Relaxed structures from a DFT study of Rh(Me-amd)(CO) adsorbed on Al/Rh-terminated RhAl(110)

They can include metastable forms and reference structures, such as a clean host or a free molecule. Learned potentials proposed many of the starting structures, and made any amorphous part.

A slab (Al32C5H9N2ORh33), relaxed in rev-vdW-DF2 with the first 32 atoms held:
82
Lattice="10.3569 0 0 -3.4523 9.7646 0 0 0 25" pbc="T T F"
Rh 0.863 1.221 6
Al 3.452 1.221 6
Rh 6.042 1.221 6
Al 8.631 1.221 6
Al 0 3.662 6
Rh 2.589 3.662 6
Al 5.178 3.662 6
Rh 7.768 3.662 6
Rh -0.863 6.103 6
Al 1.726 6.103 6
Rh 4.315 6.103 6
Al 6.905 6.103 6
Al -1.726 8.544 6
Rh 0.863 8.544 6
Al 3.452 8.544 6
Rh 6.042 8.544 6
Al 0 0 8.114
Rh 2.589 0 8.114
Al 5.178 0 8.114
Rh 7.768 0 8.114
Rh -0.863 2.441 8.114
Al 1.726 2.441 8.114
Rh 4.315 2.441 8.114
Al 6.905 2.441 8.114
Al -1.726 4.882 8.114
Rh 0.863 4.882 8.114
Al 3.452 4.882 8.114
Rh 6.042 4.882 8.114
Rh -2.589 7.324 8.114
Al 0 7.324 8.114
Rh 2.589 7.324 8.114
Al 5.179 7.324 8.114
Rh 0.886 1.2 10.193
Rh 6.035 1.224 10.174
Al 8.623 1.216 10.24
Rh 2.563 3.68 10.206
Al 5.175 3.659 10.233
Rh 7.766 3.667 10.185
Rh -0.856 6.101 10.205
Rh 4.323 6.1 10.179
Al 3.46 8.55 10.233
Rh 6.062 8.527 10.19
Rh 0.843 8.562 10.193
Al 3.448 1.22 10.269
Al -0.006 3.655 10.255
Al 1.737 6.105 10.257
Al 6.914 6.111 10.281
Al -1.731 8.536 10.29
Rh 7.751 0.003 12.249
Rh 9.483 2.412 12.237
Rh 4.324 2.451 12.242
Rh 6.014 4.861 12.248
Rh 2.632 7.342 12.235
Al 0.092 7.366 12.318
Al 5.194 0.016 12.392
Al 10.288 0.017 12.407
Al 1.728 2.415 12.364
Al 6.893 2.421 12.45
Rh 0.931 4.818 12.379
Al 8.581 4.832 12.36
Al 3.48 4.885 12.434
Al 5.174 7.341 12.414
Rh 7.72 7.397 12.377
Rh -0.909 9.741 12.392
Rh -0.739 6.09 14.125
C 0.724 4.888 14.492
N -1.084 9.524 14.538
H 3.671 1.407 14.628
N -2.278 7.477 14.618
H 6.721 5.885 14.817
C -1.751 8.61 15.219
C 3.012 0.846 15.301
O 1.282 4.357 15.387
C 7.031 6.767 15.389
H 6.141 7.41 15.527
H 2.271 1.558 15.703
H 3.629 0.456 16.127
H 7.38 6.429 16.378
C -2.029 8.784 16.695
H -3.111 8.913 16.854
H -1.525 9.652 17.12
H -1.72 7.894 17.26

A slab (Al32C5H9N2ORh33), relaxed in rev-vdW-DF2 with the first 32 atoms held:
82
Lattice="10.3569 0 0 -3.4523 9.7646 0 0 0 25" pbc="T T F"
Rh 0.863 1.221 6
Al 3.452 1.221 6
Rh 6.042 1.221 6
Al 8.631 1.221 6
Al 0 3.662 6
Rh 2.589 3.662 6
Al 5.178 3.662 6
Rh 7.768 3.662 6
Rh -0.863 6.103 6
Al 1.726 6.103 6
Rh 4.315 6.103 6
Al 6.905 6.103 6
Al -1.726 8.544 6
Rh 0.863 8.544 6
Al 3.452 8.544 6
Rh 6.042 8.544 6
Al 0 0 8.114
Rh 2.589 0 8.114
Al 5.178 0 8.114
Rh 7.768 0 8.114
Rh -0.863 2.441 8.114
Al 1.726 2.441 8.114
Rh 4.315 2.441 8.114
Al 6.905 2.441 8.114
Al -1.726 4.882 8.114
Rh 0.863 4.882 8.114
Al 3.452 4.882 8.114
Rh 6.042 4.882 8.114
Rh -2.589 7.324 8.114
Al 0 7.324 8.114
Rh 2.589 7.324 8.114
Al 5.179 7.324 8.114
Rh 0.862 1.231 10.197
Al 3.445 1.238 10.24
Rh 6.035 1.222 10.176
Al 8.624 1.208 10.23
Rh 2.563 3.676 10.192
Al 5.164 3.652 10.239
Rh 7.76 3.662 10.178
Rh -0.859 6.1 10.207
Rh 4.317 6.108 10.183
Rh 0.858 8.548 10.183
Rh 6.073 8.515 10.213
Al 3.46 8.558 10.231
Al 0.015 3.662 10.278
Al 1.728 6.107 10.254
Al 6.903 6.096 10.259
Al -1.726 8.549 10.26
Rh 7.757 0.004 12.245
Rh 2.571 0.062 12.239
Rh 4.284 2.441 12.249
Rh 9.452 2.407 12.224
Rh 6.004 4.866 12.244
Rh 2.617 7.37 12.228
Al 8.57 4.798 12.321
Rh 0.933 4.893 12.345
Al 0.021 7.418 12.347
Al 5.184 0.036 12.437
Al 10.326 0.002 12.384
Al 6.858 2.408 12.442
Al 3.466 4.862 12.371
Al 5.156 7.341 12.442
Rh 7.716 7.344 12.396
Al 1.711 2.49 12.745
Rh -0.922 6.072 14.118
C -2.436 7.223 14.493
N 0.901 4.986 14.569
H 1.897 6.857 14.641
N 1.106 2.648 14.66
H 1.456 0.59 14.813
C 0.856 3.786 15.267
C 1.785 5.963 15.27
C 1.054 1.404 15.436
H 2.792 5.529 15.42
O 7.373 7.722 15.414
H 0.021 1.139 15.714
H 1.386 6.277 16.248
H 1.673 1.464 16.344
C 0.572 3.816 16.746
H -0.179 3.052 16.991
H 0.185 4.791 17.057
H 1.474 3.583 17.337

A slab (Al32C5H9N2ORh33), relaxed in rev-vdW-DF2 with the first 32 atoms held:
82
Lattice="10.3569 0 0 -3.4523 9.7646 0 0 0 25" pbc="T T F"
Rh 0.863 1.221 6
Al 3.452 1.221 6
Rh 6.042 1.221 6
Al 8.631 1.221 6
Al 0 3.662 6
Rh 2.589 3.662 6
Al 5.178 3.662 6
Rh 7.768 3.662 6
Rh -0.863 6.103 6
Al 1.726 6.103 6
Rh 4.315 6.103 6
Al 6.905 6.103 6
Al -1.726 8.544 6
Rh 0.863 8.544 6
Al 3.452 8.544 6
Rh 6.042 8.544 6
Al 0 0 8.114
Rh 2.589 0 8.114
Al 5.178 0 8.114
Rh 7.768 0 8.114
Rh -0.863 2.441 8.114
Al 1.726 2.441 8.114
Rh 4.315 2.441 8.114
Al 6.905 2.441 8.114
Al -1.726 4.882 8.114
Rh 0.863 4.882 8.114
Al 3.452 4.882 8.114
Rh 6.042 4.882 8.114
Rh -2.589 7.324 8.114
Al 0 7.324 8.114
Rh 2.589 7.324 8.114
Al 5.179 7.324 8.114
Rh 0.889 1.21 10.2
Rh 6.05 1.218 10.179
Al 8.642 1.229 10.234
Al 0.006 3.647 10.235
Rh 2.592 3.647 10.198
Al 5.184 3.667 10.234
Rh 7.769 3.663 10.177
Rh -0.859 6.1 10.182
Rh 4.303 6.116 10.194
Al 6.898 6.089 10.231
Rh 6.043 8.538 10.18
Rh 0.841 8.559 10.209
Al 3.441 1.218 10.286
Al 1.734 6.106 10.256
Al -1.726 8.542 10.258
Al 3.449 8.538 10.258
Rh 7.815 0.014 12.24
Rh -0.837 2.44 12.243
Rh 4.363 2.466 12.235
Rh 0.881 4.819 12.23
Rh 7.742 7.275 12.229
Al 5.273 0.066 12.346
Rh 6.048 4.879 12.251
Rh 2.624 7.311 12.299
Al 10.341 0.02 12.355
Al 6.951 2.47 12.441
Al 8.626 4.846 12.431
Al 3.475 4.891 12.379
Al 0.005 7.209 12.368
Al 5.181 7.308 12.432
Rh -0.914 9.739 12.367
Al 1.742 2.401 12.719
Rh 0.819 8.639 14.142
H -2.003 7.792 14.585
N -1.053 9.689 14.562
N 2.241 2.261 14.654
H 1.935 4.327 14.793
C 2.122 7.738 15.098
C -1.945 8.69 15.219
C 2.422 1.113 15.268
H -2.968 9.097 15.326
C 2.283 3.502 15.435
H 3.308 3.74 15.764
O 2.891 7.153 15.751
H -1.575 8.383 16.209
H 1.619 3.457 16.311
C 2.617 1.067 16.761
H 2.998 0.092 17.082
H 3.343 1.835 17.062
H 1.676 1.28 17.295

A slab (Al32C5H9N2ORh33), relaxed in rev-vdW-DF2 with the first 32 atoms held:
82
Lattice="10.3569 0 0 -3.4523 9.7646 0 0 0 25" pbc="T T F"
Rh 0.863 1.221 6
Al 3.452 1.221 6
Rh 6.042 1.221 6
Al 8.631 1.221 6
Al 0 3.662 6
Rh 2.589 3.662 6
Al 5.178 3.662 6
Rh 7.768 3.662 6
Rh -0.863 6.103 6
Al 1.726 6.103 6
Rh 4.315 6.103 6
Al 6.905 6.103 6
Al -1.726 8.544 6
Rh 0.863 8.544 6
Al 3.452 8.544 6
Rh 6.042 8.544 6
Al 0 0 8.114
Rh 2.589 0 8.114
Al 5.178 0 8.114
Rh 7.768 0 8.114
Rh -0.863 2.441 8.114
Al 1.726 2.441 8.114
Rh 4.315 2.441 8.114
Al 6.905 2.441 8.114
Al -1.726 4.882 8.114
Rh 0.863 4.882 8.114
Al 3.452 4.882 8.114
Rh 6.042 4.882 8.114
Rh -2.589 7.324 8.114
Al 0 7.324 8.114
Rh 2.589 7.324 8.114
Al 5.179 7.324 8.114
Rh 0.879 1.203 10.192
Rh 6.062 1.202 10.21
Al 8.632 1.23 10.249
Al 0.004 3.663 10.234
Rh 2.602 3.656 10.189
Al 5.179 3.658 10.247
Rh 7.768 3.672 10.178
Rh -0.869 6.097 10.161
Al 1.726 6.101 10.225
Rh 4.315 6.104 10.18
Al 6.899 6.114 10.23
Rh 0.856 8.572 10.223
Rh 6.002 8.566 10.212
Al 3.471 1.217 10.277
Al -1.733 8.545 10.254
Al 3.435 8.545 10.271
Rh -0.845 2.467 12.233
Rh 0.86 4.884 12.244
Rh 6.038 4.93 12.24
Rh 2.56 7.303 12.236
Rh 7.755 7.306 12.235
Rh 2.514 0.067 12.332
Rh 4.284 2.482 12.268
Al 6.917 2.54 12.307
Al -0.035 7.26 12.296
Al 1.694 2.491 12.389
Al -1.718 4.9 12.448
Al 3.442 4.898 12.418
Al 5.168 7.314 12.44
Al -3.444 9.75 12.401
Rh 4.389 9.76 12.394
Al 1.585 9.592 12.761
Rh 6.266 1.29 14.201
N 0.139 9.621 14.297
C 7.945 0.281 14.403
H 0.185 7.547 14.685
C 3.451 1.052 14.998
N 4.45 1.912 14.99
C -0.238 8.462 15.134
H -1.326 8.319 15.225
O 8.606 0.017 15.35
H 3.446 3.757 15.371
H 5.218 3.78 15.533
H 1.424 0.587 15.588
H 1.832 2.317 15.637
C 4.321 3.178 15.716
C 2.219 1.303 15.822
H 0.215 8.553 16.137
H 4.226 2.998 16.8
H 2.455 1.239 16.898

A slab (Al32C5H9N2ORh33), relaxed in rev-vdW-DF2 with the first 32 atoms held:
82
Lattice="10.3569 0 0 -3.4523 9.7646 0 0 0 25" pbc="T T F"
Rh 0.863 1.221 6
Al 3.452 1.221 6
Rh 6.042 1.221 6
Al 8.631 1.221 6
Al 0 3.662 6
Rh 2.589 3.662 6
Al 5.178 3.662 6
Rh 7.768 3.662 6
Rh -0.863 6.103 6
Al 1.726 6.103 6
Rh 4.315 6.103 6
Al 6.905 6.103 6
Al -1.726 8.544 6
Rh 0.863 8.544 6
Al 3.452 8.544 6
Rh 6.042 8.544 6
Al 0 0 8.114
Rh 2.589 0 8.114
Al 5.178 0 8.114
Rh 7.768 0 8.114
Rh -0.863 2.441 8.114
Al 1.726 2.441 8.114
Rh 4.315 2.441 8.114
Al 6.905 2.441 8.114
Al -1.726 4.882 8.114
Rh 0.863 4.882 8.114
Al 3.452 4.882 8.114
Rh 6.042 4.882 8.114
Rh -2.589 7.324 8.114
Al 0 7.324 8.114
Rh 2.589 7.324 8.114
Al 5.179 7.324 8.114
Rh 0.877 1.222 10.172
Al 3.462 1.225 10.235
Rh 6.041 1.217 10.171
Al 8.63 1.208 10.226
Al 5.167 3.646 10.225
Rh 7.773 3.648 10.171
Al 0.002 3.655 10.245
Rh 2.559 3.687 10.211
Rh -0.858 6.104 10.222
Rh 4.326 6.111 10.196
Rh 0.862 8.537 10.201
Al 3.46 8.547 10.242
Rh 6.058 8.518 10.21
Al 1.736 6.118 10.255
Al 6.907 6.109 10.266
Al -1.72 8.532 10.271
Rh -0.843 2.402 12.232
Rh 4.322 2.424 12.245
Rh 6.023 4.82 12.208
Rh 4.331 9.762 12.227
Al 0.025 0.009 12.311
Rh 2.608 0.035 12.251
Al 8.594 4.769 12.298
Rh 2.631 7.34 12.25
Al 5.21 0.019 12.448
Al 1.767 2.439 12.438
Al 6.889 2.393 12.433
Rh 0.941 4.877 12.386
Al 3.496 4.864 12.399
Rh 7.768 7.281 12.357
Al 0.003 7.387 12.453
Al 5.172 7.355 12.64
Rh -0.854 5.832 14.195
N 6.411 7.318 14.196
C 0.964 5.071 14.383
H 6.211 9.397 14.619
C 6.522 6.15 15.001
C 6.513 8.47 15.134
N 7.688 5.618 15.223
O 1.603 4.941 15.374
H 4.405 6.265 15.412
H 5.08 4.619 15.506
H -2.816 8.574 15.514
H 7.228 3.596 15.675
C 5.28 5.681 15.719
H 5.814 8.343 15.98
C 7.76 4.457 16.118
H 8.81 4.177 16.261
H 5.403 5.775 16.812
H 7.317 4.683 17.101
